Relaxed structures from a DFT study of an adlayer of OH on Ir(211)

They can include metastable forms and reference structures, such as a clean host or a free molecule. Learned potentials proposed many of the starting structures, and made any amorphous part.

A slab (H16Ir72O16), relaxed in rev-vdW-DF2 with the first 36 atoms held:
104
Lattice="10.5678 0 0 -2.1136 10.3543 0 0 0 25" pbc="T T F"
Ir 9.511 0.863 6
Ir 7.397 2.589 6
Ir 5.284 4.314 6
Ir 3.17 6.04 6
Ir 1.057 7.766 6
Ir -1.057 9.492 6
Ir 3.523 0 6.788
Ir 1.409 1.726 6.788
Ir -0.705 3.451 6.788
Ir 7.75 5.177 6.788
Ir 5.636 6.903 6.788
Ir 3.523 8.629 6.788
Ir 5.988 0.863 7.575
Ir 3.875 2.589 7.575
Ir 1.761 4.314 7.575
Ir -0.352 6.04 7.575
Ir 8.102 7.766 7.575
Ir 5.988 9.492 7.575
Ir 0 0 8.363
Ir 8.454 1.726 8.363
Ir 6.341 3.451 8.363
Ir 4.227 5.177 8.363
Ir 2.114 6.903 8.363
Ir 0 8.629 8.363
Ir 2.466 0.863 9.151
Ir 0.352 2.589 9.151
Ir 8.806 4.314 9.151
Ir 6.693 6.04 9.151
Ir 4.579 7.766 9.151
Ir 2.466 9.492 9.151
Ir 7.045 0 9.938
Ir 4.932 1.726 9.938
Ir 2.818 3.451 9.938
Ir 0.705 5.177 9.938
Ir -1.409 6.903 9.938
Ir 7.045 8.629 9.938
Ir 9.511 0.851 10.676
Ir 7.37 2.584 10.699
Ir 5.26 4.292 10.734
Ir 3.162 6.018 10.733
Ir 1.046 7.74 10.733
Ir -1.052 9.463 10.712
Ir 1.4 1.709 11.493
Ir 9.853 3.424 11.489
Ir 7.737 5.158 11.498
Ir 5.638 6.894 11.509
Ir 3.517 8.617 11.502
Ir 1.391 10.329 11.514
Ir 5.973 0.868 12.28
Ir 1.755 4.295 12.339
Ir -0.329 6.002 12.284
Ir 8.085 7.772 12.305
Ir 6 9.507 12.32
Ir 3.853 2.594 12.355
Ir 8.438 1.714 12.981
Ir 8.44 10.322 13.008
Ir 6.366 3.493 13.06
Ir 4.275 5.237 13.066
Ir 2.172 6.95 13.067
Ir 0.032 8.662 13.087
Ir 2.413 0.851 13.813
Ir 0.297 2.528 13.803
Ir 8.81 4.27 13.795
Ir 6.761 6.086 13.824
Ir 4.632 7.789 13.814
Ir 2.524 9.508 13.818
Ir 7.056 0.151 14.558
Ir 9.131 6.85 14.554
Ir 7.126 8.66 14.634
Ir 4.855 1.591 14.679
Ir 2.657 3.321 14.693
Ir 0.571 5.023 14.678
O 6.038 3.208 15.109
O 4.037 4.833 15.082
O 1.84 6.573 15.074
O -0.107 8.293 15.111
H 5.46 3.979 15.413
H 1.305 7.348 15.43
H 9.395 0.778 15.63
H 3.875 5.706 15.578
H -0.278 9.225 15.581
O 8.723 0.01 15.716
O -0.192 1.996 15.744
O 1.946 0.318 15.779
H 7.602 3.248 15.787
O 8.473 3.728 15.79
O 6.507 5.632 15.786
O 4.253 7.338 15.764
O 2.337 9.068 15.794
H 1.078 0.743 15.986
H 9.602 2.622 15.954
H 7.253 5.035 16.032
H 3.017 8.338 15.965
O 5.942 0.666 16.206
O 3.65 2.279 16.209
O -0.65 5.877 16.21
O 1.511 4.041 16.272
H 5.063 7.577 16.283
H 3.197 10.199 16.327
H 3.049 1.487 16.384
H 9.317 5.116 16.437
H 6.891 7.032 16.436
H 0.915 3.265 16.467
O 6.889 8.039 16.475

A slab (H18Ir72O18), relaxed in rev-vdW-DF2 with the first 36 atoms held:
108
Lattice="10.5678 0 0 -2.1136 10.3543 0 0 0 25" pbc="T T F"
Ir 9.511 0.863 6
Ir 7.397 2.589 6
Ir 5.284 4.314 6
Ir 3.17 6.04 6
Ir 1.057 7.766 6
Ir -1.057 9.492 6
Ir 3.523 0 6.788
Ir 1.409 1.726 6.788
Ir -0.705 3.451 6.788
Ir 7.75 5.177 6.788
Ir 5.636 6.903 6.788
Ir 3.523 8.629 6.788
Ir 5.988 0.863 7.575
Ir 3.875 2.589 7.575
Ir 1.761 4.314 7.575
Ir -0.352 6.04 7.575
Ir 8.102 7.766 7.575
Ir 5.988 9.492 7.575
Ir 0 0 8.363
Ir 8.454 1.726 8.363
Ir 6.341 3.451 8.363
Ir 4.227 5.177 8.363
Ir 2.114 6.903 8.363
Ir 0 8.629 8.363
Ir 2.466 0.863 9.151
Ir 0.352 2.589 9.151
Ir 8.806 4.314 9.151
Ir 6.693 6.04 9.151
Ir 4.579 7.766 9.151
Ir 2.466 9.492 9.151
Ir 7.045 0 9.938
Ir 4.932 1.726 9.938
Ir 2.818 3.451 9.938
Ir 0.705 5.177 9.938
Ir -1.409 6.903 9.938
Ir 7.045 8.629 9.938
Ir 9.493 0.84 10.728
Ir 7.38 2.566 10.727
Ir 5.266 4.292 10.728
Ir 3.153 6.017 10.727
Ir 1.039 7.743 10.728
Ir -1.074 9.469 10.727
Ir 1.395 1.713 11.5
Ir 9.848 3.439 11.499
Ir 7.735 5.165 11.499
Ir 5.621 6.891 11.499
Ir 3.508 8.616 11.499
Ir 1.394 10.342 11.499
Ir 5.983 0.863 12.312
Ir 3.871 2.591 12.319
Ir 1.756 4.315 12.312
Ir -0.356 6.042 12.319
Ir 8.097 7.766 12.312
Ir 5.985 9.493 12.319
Ir 0.034 0.05 13.045
Ir 8.488 1.776 13.045
Ir 6.375 3.501 13.045
Ir 4.261 5.227 13.045
Ir 2.147 6.953 13.045
Ir 0.034 8.679 13.045
Ir 2.474 0.878 13.821
Ir 0.359 2.601 13.821
Ir 8.815 4.329 13.821
Ir 6.7 6.053 13.821
Ir 4.588 7.781 13.821
Ir 2.472 9.504 13.821
Ir 4.851 1.627 14.646
Ir 2.726 3.363 14.646
Ir 0.624 5.079 14.646
Ir 9.067 6.814 14.647
Ir 6.965 8.53 14.646
Ir 4.839 10.266 14.647
O 8.248 1.423 15.077
O 6.137 3.146 15.077
O 4.022 4.874 15.077
O 1.91 6.597 15.077
O -0.206 8.326 15.077
O 8.25 10.049 15.077
H 9.942 0.494 15.5
H 7.833 2.227 15.498
H 5.715 3.946 15.499
H 3.608 5.679 15.498
H 1.488 7.397 15.5
H -0.622 9.13 15.497
O 2.186 0.443 15.853
O 0.069 2.164 15.853
O 8.526 3.894 15.853
O 6.41 5.615 15.853
O 4.299 7.345 15.853
O 2.182 9.066 15.853
H 1.32 0.843 16.105
H 9.772 2.564 16.106
H 7.661 4.294 16.105
H 5.546 6.015 16.106
H 3.434 7.743 16.106
H 1.317 9.467 16.105
O 5.844 0.679 16.218
O 3.736 2.412 16.203
O 1.617 4.131 16.218
O -0.492 5.864 16.203
O 7.958 7.582 16.218
O 5.848 9.315 16.203
H 3.124 1.615 16.384
H 1.006 3.333 16.392
H 9.465 5.067 16.384
H 7.347 6.784 16.392
H 5.237 8.518 16.384
H 3.119 10.235 16.391

A slab (H18Ir72O18), relaxed in rev-vdW-DF2 with the first 36 atoms held:
108
Lattice="10.5678 0 0 -2.1136 10.3543 0 0 0 25" pbc="T T F"
Ir 9.511 0.863 6
Ir 7.397 2.589 6
Ir 5.284 4.314 6
Ir 3.17 6.04 6
Ir 1.057 7.766 6
Ir -1.057 9.492 6
Ir 3.523 0 6.788
Ir 1.409 1.726 6.788
Ir -0.705 3.451 6.788
Ir 7.75 5.177 6.788
Ir 5.636 6.903 6.788
Ir 3.523 8.629 6.788
Ir 5.988 0.863 7.575
Ir 3.875 2.589 7.575
Ir 1.761 4.314 7.575
Ir -0.352 6.04 7.575
Ir 8.102 7.766 7.575
Ir 5.988 9.492 7.575
Ir 0 0 8.363
Ir 8.454 1.726 8.363
Ir 6.341 3.451 8.363
Ir 4.227 5.177 8.363
Ir 2.114 6.903 8.363
Ir 0 8.629 8.363
Ir 2.466 0.863 9.151
Ir 0.352 2.589 9.151
Ir 8.806 4.314 9.151
Ir 6.693 6.04 9.151
Ir 4.579 7.766 9.151
Ir 2.466 9.492 9.151
Ir 7.045 0 9.938
Ir 4.932 1.726 9.938
Ir 2.818 3.451 9.938
Ir 0.705 5.177 9.938
Ir -1.409 6.903 9.938
Ir 7.045 8.629 9.938
Ir 9.496 0.839 10.728
Ir 7.382 2.565 10.727
Ir 5.268 4.29 10.726
Ir 3.155 6.019 10.726
Ir 1.039 7.742 10.728
Ir -1.073 9.466 10.724
Ir 1.402 1.711 11.492
Ir 9.852 3.437 11.5
Ir 7.737 5.164 11.5
Ir 5.624 6.891 11.498
Ir 3.509 8.615 11.5
Ir 1.396 10.343 11.499
Ir 5.983 0.862 12.31
Ir 3.867 2.597 12.334
Ir 1.751 4.312 12.314
Ir -0.355 6.04 12.33
Ir 8.097 7.764 12.316
Ir 5.986 9.494 12.323
Ir 0.042 0.043 13.033
Ir 8.488 1.774 13.039
Ir 6.375 3.501 13.045
Ir 4.263 5.228 13.037
Ir 2.148 6.949 13.044
Ir 0.037 8.68 13.046
Ir 2.482 0.884 13.823
Ir 0.363 2.597 13.813
Ir 8.811 4.323 13.821
Ir 6.7 6.053 13.825
Ir 4.585 7.784 13.819
Ir 2.473 9.503 13.823
Ir 4.867 1.622 14.646
Ir 2.71 3.384 14.649
Ir 0.614 5.064 14.644
Ir 9.061 6.812 14.648
Ir 6.957 8.529 14.65
Ir 4.83 10.273 14.654
O 8.256 1.409 15.043
O 8.266 10.022 15.04
O 6.117 3.163 15.071
O 4.045 4.88 15.073
O 1.864 6.609 15.088
O -0.213 8.329 15.08
H 10.075 0.54 15.481
H 7.989 2.256 15.521
H 5.635 3.943 15.463
H 3.767 5.765 15.48
H 1.396 7.403 15.469
H -0.655 9.132 15.484
O 0.065 2.003 15.747
O 2.191 0.463 15.842
O 8.514 3.842 15.84
O 4.256 7.31 15.847
O 6.436 5.624 15.868
O 2.181 9.079 15.857
H 1.369 0.968 16.092
H 7.654 4.254 16.092
H 5.583 6.031 16.138
H 3.401 7.745 16.084
H 1.317 9.487 16.103
O 5.843 0.684 16.233
O 3.746 2.436 16.193
H -0.53 2.636 16.2
O -0.505 5.846 16.214
O 7.965 7.593 16.223
O 5.842 9.312 16.213
O 1.579 4.122 16.277
H 3.139 1.641 16.386
H 9.467 5.047 16.398
H 7.361 6.788 16.397
H 5.238 8.527 16.408
H 3.114 10.241 16.398
H 2.104 4.83 16.711

A slab (H18Ir72O18), relaxed in rev-vdW-DF2 with the first 36 atoms held:
108
Lattice="10.5678 0 0 -2.1136 10.3543 0 0 0 25" pbc="T T F"
Ir 9.511 0.863 6
Ir 7.397 2.589 6
Ir 5.284 4.314 6
Ir 3.17 6.04 6
Ir 1.057 7.766 6
Ir -1.057 9.492 6
Ir 3.523 0 6.788
Ir 1.409 1.726 6.788
Ir -0.705 3.451 6.788
Ir 7.75 5.177 6.788
Ir 5.636 6.903 6.788
Ir 3.523 8.629 6.788
Ir 5.988 0.863 7.575
Ir 3.875 2.589 7.575
Ir 1.761 4.314 7.575
Ir -0.352 6.04 7.575
Ir 8.102 7.766 7.575
Ir 5.988 9.492 7.575
Ir 0 0 8.363
Ir 8.454 1.726 8.363
Ir 6.341 3.451 8.363
Ir 4.227 5.177 8.363
Ir 2.114 6.903 8.363
Ir 0 8.629 8.363
Ir 2.466 0.863 9.151
Ir 0.352 2.589 9.151
Ir 8.806 4.314 9.151
Ir 6.693 6.04 9.151
Ir 4.579 7.766 9.151
Ir 2.466 9.492 9.151
Ir 7.045 0 9.938
Ir 4.932 1.726 9.938
Ir 2.818 3.451 9.938
Ir 0.705 5.177 9.938
Ir -1.409 6.903 9.938
Ir 7.045 8.629 9.938
Ir 9.495 0.84 10.728
Ir 7.382 2.565 10.72
Ir 5.269 4.291 10.733
Ir 3.146 6.023 10.723
Ir 1.039 7.742 10.733
Ir -1.075 9.47 10.724
Ir 1.397 1.715 11.498
Ir 9.846 3.439 11.502
Ir 7.743 5.165 11.497
Ir 5.621 6.894 11.495
Ir 3.507 8.613 11.505
Ir 1.392 10.343 11.498
Ir 5.982 0.856 12.306
Ir 3.879 2.594 12.326
Ir 1.755 4.309 12.304
Ir -0.357 6.046 12.329
Ir 8.095 7.766 12.312
Ir 5.991 9.497 12.327
Ir 0.035 0.051 13.044
Ir 8.491 1.77 13.045
Ir 6.386 3.495 13.04
Ir 4.264 5.222 13.025
Ir 0.027 8.681 13.043
Ir 2.144 6.955 13.065
Ir 2.48 0.887 13.822
Ir 0.351 2.607 13.82
Ir 8.831 4.331 13.831
Ir 6.691 6.04 13.812
Ir 4.595 7.767 13.813
Ir 2.46 9.506 13.816
Ir 4.875 1.617 14.648
Ir 2.705 3.358 14.643
Ir 9.043 6.816 14.649
Ir 4.822 10.259 14.645
Ir 0.672 5.098 14.651
Ir 6.96 8.51 14.655
O 3.854 4.957 15.022
O 8.233 1.417 15.076
O 6.256 3.073 15.079
O 1.923 6.664 15.107
O -0.269 8.357 15.069
O 8.258 10.031 15.079
H 7.718 2.192 15.44
H 9.989 0.49 15.518
H 1.521 7.493 15.512
H -0.754 9.139 15.453
H 6.038 3.908 15.587
H 4.659 4.816 15.574
O 0.041 2.145 15.84
O 6.251 5.54 15.827
O 4.398 7.318 15.833
O 2.101 9.093 15.818
O 2.2 0.502 15.859
O 8.593 3.932 15.887
H 3.476 6.981 15.936
H 5.512 6.222 16.027
H 1.25 9.549 16.037
H 1.332 0.893 16.113
H 9.741 2.544 16.09
O 5.808 0.626 16.227
O 3.773 2.458 16.183
O 1.599 4.11 16.235
H 7.757 4.351 16.18
O -0.452 5.908 16.18
O 5.833 9.324 16.194
O 7.929 7.544 16.258
H 3.161 1.668 16.394
H 0.973 3.322 16.39
H -1.04 5.096 16.38
H 5.183 8.57 16.405
H 3.069 10.171 16.361
H 7.342 6.765 16.469

A slab (H18Ir72O18), relaxed in rev-vdW-DF2 with the first 36 atoms held:
108
Lattice="10.5678 0 0 -2.1136 10.3543 0 0 0 25" pbc="T T F"
Ir 9.511 0.863 6
Ir 7.397 2.589 6
Ir 5.284 4.314 6
Ir 3.17 6.04 6
Ir 1.057 7.766 6
Ir -1.057 9.492 6
Ir 3.523 0 6.788
Ir 1.409 1.726 6.788
Ir -0.705 3.451 6.788
Ir 7.75 5.177 6.788
Ir 5.636 6.903 6.788
Ir 3.523 8.629 6.788
Ir 5.988 0.863 7.575
Ir 3.875 2.589 7.575
Ir 1.761 4.314 7.575
Ir -0.352 6.04 7.575
Ir 8.102 7.766 7.575
Ir 5.988 9.492 7.575
Ir 0 0 8.363
Ir 8.454 1.726 8.363
Ir 6.341 3.451 8.363
Ir 4.227 5.177 8.363
Ir 2.114 6.903 8.363
Ir 0 8.629 8.363
Ir 2.466 0.863 9.151
Ir 0.352 2.589 9.151
Ir 8.806 4.314 9.151
Ir 6.693 6.04 9.151
Ir 4.579 7.766 9.151
Ir 2.466 9.492 9.151
Ir 7.045 0 9.938
Ir 4.932 1.726 9.938
Ir 2.818 3.451 9.938
Ir 0.705 5.177 9.938
Ir -1.409 6.903 9.938
Ir 7.045 8.629 9.938
Ir 9.492 0.84 10.733
Ir 7.383 2.563 10.728
Ir 5.27 4.291 10.722
Ir 3.155 6.021 10.736
Ir 1.037 7.747 10.722
Ir -1.079 9.472 10.728
Ir 1.395 1.713 11.5
Ir 9.853 3.435 11.5
Ir 7.744 5.161 11.496
Ir 5.629 6.884 11.503
Ir 3.505 8.617 11.503
Ir 1.394 10.345 11.496
Ir 5.994 0.853 12.326
Ir 3.874 2.589 12.318
Ir 1.765 4.319 12.308
Ir -0.352 6.039 12.318
Ir 8.092 7.769 12.326
Ir 5.985 9.487 12.318
Ir 6.392 3.496 13.043
Ir 4.27 5.214 13.037
Ir 2.141 6.952 13.038
Ir 0.033 8.687 13.044
Ir 0.033 0.044 13.06
Ir 8.491 1.767 13.06
Ir 2.466 0.897 13.816
Ir 0.369 2.61 13.816
Ir 8.84 4.322 13.816
Ir 6.715 6.037 13.824
Ir 4.575 7.761 13.806
Ir 2.458 9.512 13.824
Ir 4.851 1.625 14.638
Ir 2.746 3.392 14.65
Ir 0.661 5.095 14.65
Ir 9.077 6.804 14.638
Ir 6.941 8.513 14.645
Ir 4.84 10.229 14.645
O 4.177 4.79 15.049
O 1.744 6.776 15.049
O 8.197 1.433 15.117
O 6.132 3.141 15.072
O -0.262 8.362 15.072
O 8.219 10.044 15.117
H 5.568 3.906 15.413
H 0.6 7.962 15.413
H 7.668 2.204 15.469
H -1.488 9.68 15.47
H 4.126 5.673 15.591
H 2.621 6.904 15.591
O 4.066 7.137 15.731
O 2.113 0.549 15.831
H 9.981 1.438 15.826
O 0.037 2.203 15.847
O 8.57 3.905 15.83
O 6.489 5.6 15.839
O 2.077 9.203 15.839
H 1.322 1.124 16.043
H 9.292 3.246 16.043
H 7.143 4.886 16.047
H 1.246 9.7 16.048
O 5.84 0.656 16.202
O 3.75 2.421 16.205
O -0.491 5.884 16.205
O 7.929 7.58 16.203
O 1.671 4.204 16.253
H 7.279 6.781 16.348
O 5.753 9.203 16.274
H 3.073 10.212 16.346
H 3.125 1.636 16.38
H 9.433 5.114 16.38
H 4.518 7.689 16.404
H 1.07 3.468 16.54
H 6.289 9.86 16.768

A slab (H24Ir72O24), relaxed in rev-vdW-DF2 with the first 36 atoms held:
120
Lattice="10.5678 0 0 -2.1136 10.3543 0 0 0 25" pbc="T T F"
Ir 9.511 0.863 6
Ir 7.397 2.589 6
Ir 5.284 4.314 6
Ir 3.17 6.04 6
Ir 1.057 7.766 6
Ir -1.057 9.492 6
Ir 3.523 0 6.788
Ir 1.409 1.726 6.788
Ir -0.705 3.451 6.788
Ir 7.75 5.177 6.788
Ir 5.636 6.903 6.788
Ir 3.523 8.629 6.788
Ir 5.988 0.863 7.575
Ir 3.875 2.589 7.575
Ir 1.761 4.314 7.575
Ir -0.352 6.04 7.575
Ir 8.102 7.766 7.575
Ir 5.988 9.492 7.575
Ir 0 0 8.363
Ir 8.454 1.726 8.363
Ir 6.341 3.451 8.363
Ir 4.227 5.177 8.363
Ir 2.114 6.903 8.363
Ir 0 8.629 8.363
Ir 2.466 0.863 9.151
Ir 0.352 2.589 9.151
Ir 8.806 4.314 9.151
Ir 6.693 6.04 9.151
Ir 4.579 7.766 9.151
Ir 2.466 9.492 9.151
Ir 7.045 0 9.938
Ir 4.932 1.726 9.938
Ir 2.818 3.451 9.938
Ir 0.705 5.177 9.938
Ir -1.409 6.903 9.938
Ir 7.045 8.629 9.938
Ir 9.514 0.854 10.69
Ir 7.387 2.589 10.691
Ir 5.29 4.305 10.691
Ir 3.167 6.032 10.684
Ir 1.058 7.759 10.686
Ir -1.067 9.49 10.691
Ir 1.395 1.707 11.576
Ir 9.854 3.442 11.571
Ir 7.737 5.158 11.581
Ir 5.626 6.891 11.567
Ir 3.515 8.621 11.578
Ir 1.401 10.342 11.575
Ir 5.96 0.834 12.245
Ir 3.842 2.557 12.24
Ir 1.733 4.287 12.245
Ir -0.379 6.006 12.245
Ir 8.076 7.734 12.239
Ir 5.956 9.459 12.237
Ir 8.405 1.701 12.947
Ir 4.175 5.148 12.944
Ir 2.068 6.875 12.95
Ir -0.05 8.594 12.945
Ir 6.28 3.402 12.991
Ir 8.393 10.304 12.982
Ir 2.51 0.918 13.925
Ir 0.451 2.693 13.937
Ir 8.855 4.367 13.939
Ir 6.792 6.141 13.935
Ir 4.631 7.815 13.922
Ir 2.539 9.548 13.946
O 7.762 1.07 14.74
O 5.67 2.803 14.707
O 3.531 4.521 14.742
O -0.69 7.977 14.748
O 7.779 9.704 14.697
O 1.479 6.312 14.766
H 7.608 1.956 15.236
H 3.379 5.413 15.227
H 1.504 7.26 15.246
H -0.838 8.88 15.227
H 9.907 0.827 15.453
H 5.698 4.293 15.482
O -0.304 10.282 15.542
O 10.162 1.782 15.649
O 8.183 3.37 15.57
O 3.965 6.818 15.559
O 1.734 8.648 15.618
Ir 4.65 1.437 15.664
Ir 2.519 3.055 15.7
Ir 0.407 4.875 15.73
O 5.944 5.251 15.663
Ir 8.859 6.511 15.698
Ir 6.78 8.339 15.673
H 0.912 9.211 15.744
Ir 4.643 9.946 15.688
H 9.319 2.355 15.8
H 5.099 5.817 15.81
H 1.548 0.603 16.253
H 7.995 4.05 16.316
H 3.691 7.504 16.258
H 0.498 7.212 16.812
O 6.29 1.188 16.896
O 4.239 3.058 16.892
O 2.061 4.656 16.924
O 8.441 8.141 16.893
O 6.353 9.967 16.887
O -0.074 6.432 17.003
O 1.718 1.898 17.146
O 8.021 5.351 17.125
O 3.839 8.796 17.141
H 1.962 9.839 17.185
O 3.91 0.45 17.27
H -0.031 2.909 17.253
O -0.322 3.846 17.279
H 6.321 6.43 17.321
O 6.051 7.375 17.302
H 2.467 1.351 17.513
H 4.589 8.267 17.527
H 5.81 0.768 17.661
H 1.601 4.261 17.712
H 8.775 5.061 17.689
H 8.001 7.753 17.692
H 4.004 2.671 17.765
H 6.118 9.577 17.759

A slab (H24Ir72O24), relaxed in rev-vdW-DF2 with the first 36 atoms held:
120
Lattice="10.5678 0 0 -2.1136 10.3543 0 0 0 25" pbc="T T F"
Ir 9.511 0.863 6
Ir 7.397 2.589 6
Ir 5.284 4.314 6
Ir 3.17 6.04 6
Ir 1.057 7.766 6
Ir -1.057 9.492 6
Ir 3.523 0 6.788
Ir 1.409 1.726 6.788
Ir -0.705 3.451 6.788
Ir 7.75 5.177 6.788
Ir 5.636 6.903 6.788
Ir 3.523 8.629 6.788
Ir 5.988 0.863 7.575
Ir 3.875 2.589 7.575
Ir 1.761 4.314 7.575
Ir -0.352 6.04 7.575
Ir 8.102 7.766 7.575
Ir 5.988 9.492 7.575
Ir 0 0 8.363
Ir 8.454 1.726 8.363
Ir 6.341 3.451 8.363
Ir 4.227 5.177 8.363
Ir 2.114 6.903 8.363
Ir 0 8.629 8.363
Ir 2.466 0.863 9.151
Ir 0.352 2.589 9.151
Ir 8.806 4.314 9.151
Ir 6.693 6.04 9.151
Ir 4.579 7.766 9.151
Ir 2.466 9.492 9.151
Ir 7.045 0 9.938
Ir 4.932 1.726 9.938
Ir 2.818 3.451 9.938
Ir 0.705 5.177 9.938
Ir -1.409 6.903 9.938
Ir 7.045 8.629 9.938
Ir 9.515 0.852 10.69
Ir 7.389 2.59 10.69
Ir 5.29 4.304 10.691
Ir 3.165 6.032 10.686
Ir 1.057 7.758 10.687
Ir -1.066 9.489 10.693
Ir 1.395 1.705 11.578
Ir 9.855 3.441 11.569
Ir 7.737 5.158 11.579
Ir 5.625 6.889 11.566
Ir 3.514 8.618 11.578
Ir 1.402 10.341 11.575
Ir 5.961 0.834 12.243
Ir 3.841 2.554 12.241
Ir 1.733 4.285 12.245
Ir -0.38 6.003 12.244
Ir 8.075 7.733 12.239
Ir 5.955 9.457 12.237
Ir 8.407 1.7 12.944
Ir 4.175 5.146 12.943
Ir -0.052 8.591 12.947
Ir 6.281 3.4 12.99
Ir 2.064 6.872 12.957
Ir 8.392 10.303 12.986
Ir 2.506 0.907 13.927
Ir 0.45 2.69 13.939
Ir 8.858 4.369 13.93
Ir 6.799 6.145 13.942
Ir 4.632 7.812 13.92
Ir 2.535 9.543 13.938
O 7.766 1.065 14.736
O 5.667 2.797 14.705
O 3.532 4.516 14.738
O -0.692 7.971 14.742
O 7.781 9.703 14.701
O 1.482 6.32 14.771
H 7.607 1.954 15.227
H 3.373 5.407 15.222
H -0.817 8.867 15.24
H 1.501 7.269 15.293
H 9.907 0.841 15.476
H 5.687 4.29 15.479
O -0.302 10.272 15.545
O 8.171 3.361 15.56
O 3.967 6.813 15.558
O 1.767 8.632 15.587
Ir 4.648 1.426 15.658
O 10.159 1.795 15.668
Ir 2.521 3.046 15.693
Ir 0.421 4.882 15.726
O 5.937 5.246 15.669
Ir 8.872 6.5 15.697
Ir 6.776 8.339 15.668
Ir 4.648 9.941 15.684
H 9.313 2.363 15.806
H 5.088 5.813 15.803
H 0.932 9.147 15.769
H 1.542 0.587 16.252
H 7.906 4.038 16.266
H 3.675 7.495 16.251
O 6.288 1.182 16.892
O 4.241 3.046 16.89
O 2.072 4.641 16.92
O 0.001 6.493 16.932
O 8.424 8.116 16.896
O 6.354 9.968 16.888
O 8.057 5.354 17.149
O 3.847 8.801 17.14
O 1.722 1.903 17.153
H 1.959 9.823 17.185
O 3.908 0.435 17.259
H -0.074 2.941 17.313
O -0.323 3.89 17.324
H 6.258 6.414 17.298
O 6.046 7.373 17.303
H 2.467 1.341 17.504
H 8.795 4.808 17.533
H 4.594 8.255 17.512
H 5.808 0.757 17.654
H 1.629 4.22 17.703
H 7.949 7.717 17.673
H 4 2.654 17.76
H -0.261 6.108 17.799
H 6.11 9.58 17.759
